Relaxed structures: Mo(110) on Ta2O5(100) (B-type pentoxide structure)

The metal film is strained to fit the substrate, and the learned potential PET-MAD placed it. DFT then relaxed the substrate's upper half and the film's two nearest planes, with the rest of the film rigid.

The substrate's slab alone (60 O and 24 Ta atoms), relaxed in r2SCAN+rVV10:
84
Lattice="0 5.5122 0 -14.5372 0 0 0 0 30.838" pbc="T T F"
O -14.391 0.429 5.5
O -9.545 0.429 5.5
O -4.699 0.429 5.5
O -9.835 3.185 5.5
O -4.989 3.185 5.5
O -0.143 3.185 5.5
O -11.979 0.17 6.339
O -7.133 0.17 6.339
O -2.287 0.17 6.339
Ta -10.769 1.677 6.302
Ta -5.923 1.677 6.302
Ta -1.078 1.677 6.302
O -12.247 2.927 6.341
O -7.401 2.927 6.341
O -2.555 2.927 6.341
Ta -13.458 4.433 6.303
Ta -8.612 4.433 6.303
Ta -3.766 4.433 6.303
O -10.179 1.773 8.095
O -5.333 1.773 8.095
O -0.487 1.773 8.095
O -14.05 4.529 8.094
O -9.205 4.529 8.094
O -4.359 4.529 8.094
O -12.393 0.889 9.439
O -7.547 0.889 9.439
O -2.701 0.889 9.439
O -11.836 3.645 9.439
O -6.991 3.645 9.439
O -2.145 3.645 9.439
Ta -10.888 2.117 9.828
Ta -6.042 2.117 9.828
Ta -1.196 2.117 9.828
Ta -13.341 4.873 9.827
Ta -8.495 4.873 9.827
Ta -3.649 4.873 9.827
O -10.042 0.32 10.637
O -5.196 0.32 10.637
O -0.35 0.32 10.637
O -14.187 3.076 10.637
O -9.341 3.076 10.637
O -4.495 3.076 10.637
O -11.766 2.01 11.75
O -6.92 2.011 11.749
O -2.075 2.014 11.746
O -12.463 4.766 11.75
O -7.616 4.767 11.749
O -2.771 4.771 11.746
Ta -10.917 0.215 12.558
Ta -6.071 0.216 12.557
Ta -1.227 0.217 12.559
Ta -13.312 2.972 12.558
Ta -8.466 2.971 12.559
Ta -3.619 2.973 12.558
O -14.259 1.442 12.945
O -9.415 1.441 12.946
O -4.565 1.444 12.948
O -9.968 4.197 12.945
O -5.124 4.2 12.948
O -0.28 4.2 12.947
O -11.619 0.524 14.298
O -6.778 0.552 14.292
O -1.936 0.596 14.287
O -12.612 3.285 14.298
O -7.764 3.303 14.295
O -2.903 3.352 14.283
O -5.011 2.232 15.927
O -14.403 4.933 15.902
O -9.755 2.032 16.02
Ta -11.039 0.611 16.094
Ta -6.174 0.671 16.078
Ta -1.345 0.65 16.081
Ta -13.21 3.408 16.089
Ta -8.334 3.369 16.096
Ta -3.506 3.424 16.072
O -9.619 4.788 16.12
O -4.674 4.988 16.137
O -0.148 2.173 16.2
O -7.126 4.659 16.828
O -12.219 1.897 16.852
O -7.365 1.901 16.947
O -2.624 1.915 16.855
O -12.041 4.652 16.934
O -2.236 4.669 16.887

The substrate's slab alone (60 O and 24 Ta atoms), relaxed in r2SCAN+rVV10:
84
Lattice="0 5.5122 0 -14.5372 0 0 0 0 30.838" pbc="T T F"
O -14.391 0.429 5.5
O -9.545 0.429 5.5
O -4.699 0.429 5.5
O -9.835 3.185 5.5
O -4.989 3.185 5.5
O -0.143 3.185 5.5
O -11.979 0.17 6.339
O -7.133 0.17 6.339
O -2.287 0.17 6.339
Ta -10.769 1.677 6.302
Ta -5.923 1.677 6.302
Ta -1.078 1.677 6.302
O -12.247 2.927 6.341
O -7.401 2.927 6.341
O -2.555 2.927 6.341
Ta -13.458 4.433 6.303
Ta -8.612 4.433 6.303
Ta -3.766 4.433 6.303
O -10.179 1.773 8.095
O -5.333 1.773 8.095
O -0.487 1.773 8.095
O -14.05 4.529 8.094
O -9.205 4.529 8.094
O -4.359 4.529 8.094
O -12.393 0.889 9.439
O -7.547 0.889 9.439
O -2.701 0.889 9.439
O -11.836 3.645 9.439
O -6.991 3.645 9.439
O -2.145 3.645 9.439
Ta -10.888 2.117 9.828
Ta -6.042 2.117 9.828
Ta -1.196 2.117 9.828
Ta -13.341 4.873 9.827
Ta -8.495 4.873 9.827
Ta -3.649 4.873 9.827
O -10.042 0.32 10.637
O -5.196 0.32 10.637
O -0.35 0.32 10.637
O -14.187 3.076 10.637
O -9.341 3.076 10.637
O -4.495 3.076 10.637
O -11.764 2.011 11.747
O -6.918 2.011 11.747
O -2.073 2.011 11.747
O -12.464 4.767 11.747
O -7.619 4.767 11.747
O -2.773 4.767 11.747
Ta -10.918 0.215 12.556
Ta -6.072 0.215 12.556
Ta -1.227 0.215 12.556
Ta -13.311 2.971 12.556
Ta -8.465 2.971 12.556
Ta -3.619 2.971 12.556
O -14.26 1.443 12.945
O -9.414 1.443 12.945
O -4.568 1.443 12.945
O -9.969 4.199 12.945
O -5.123 4.199 12.945
O -0.277 4.199 12.945
O -11.628 0.555 14.289
O -6.782 0.555 14.289
O -1.936 0.555 14.289
O -12.601 3.311 14.289
O -7.755 3.311 14.289
O -2.909 3.311 14.289
O -9.824 2.155 16.042
O -4.978 2.155 16.042
O -0.132 2.155 16.042
O -14.402 4.912 16.042
O -9.556 4.912 16.042
O -4.71 4.912 16.042
Ta -11.035 0.65 16.079
Ta -6.189 0.65 16.079
Ta -1.344 0.65 16.079
Ta -13.192 3.406 16.079
Ta -8.346 3.406 16.079
Ta -3.5 3.406 16.079
O -12.258 1.897 16.882
O -7.412 1.897 16.882
O -2.566 1.897 16.882
O -11.968 4.653 16.882
O -7.122 4.653 16.882
O -2.276 4.653 16.882

The strained film alone (44 Mo atoms), relaxed in r2SCAN+rVV10:
44
Lattice="0 5.5122 0 -14.5372 0 0 0 0 30.838" pbc="T T F"
Mo -4.66 0.34 19.22
Mo -2.017 0.841 19.22
Mo -13.911 1.342 19.22
Mo -11.268 1.843 19.22
Mo -8.625 2.344 19.22
Mo -5.982 2.845 19.22
Mo -3.339 3.346 19.22
Mo -0.695 3.847 19.22
Mo -12.589 4.348 19.22
Mo -9.946 4.85 19.22
Mo -7.303 5.351 19.22
Mo -11.924 0.338 21.309
Mo -9.281 0.839 21.309
Mo -6.638 1.34 21.309
Mo -3.995 1.842 21.309
Mo -1.352 2.343 21.309
Mo -13.246 2.844 21.309
Mo -10.603 3.345 21.309
Mo -7.96 3.846 21.309
Mo -5.317 4.347 21.309
Mo -2.673 4.848 21.309
Mo -0.03 5.349 21.309
Mo -4.658 0.337 23.521
Mo -2.015 0.838 23.521
Mo -13.909 1.339 23.521
Mo -11.266 1.841 23.521
Mo -8.623 2.342 23.521
Mo -5.979 2.843 23.521
Mo -3.336 3.344 23.521
Mo -0.693 3.845 23.521
Mo -12.587 4.346 23.521
Mo -9.944 4.847 23.521
Mo -7.301 5.348 23.521
Mo -11.926 0.337 25.744
Mo -9.283 0.838 25.744
Mo -6.64 1.339 25.744
Mo -3.997 1.841 25.744
Mo -1.354 2.342 25.744
Mo -13.248 2.843 25.744
Mo -10.605 3.344 25.744
Mo -7.962 3.845 25.744
Mo -5.319 4.346 25.744
Mo -2.675 4.847 25.744
Mo -0.032 5.348 25.744
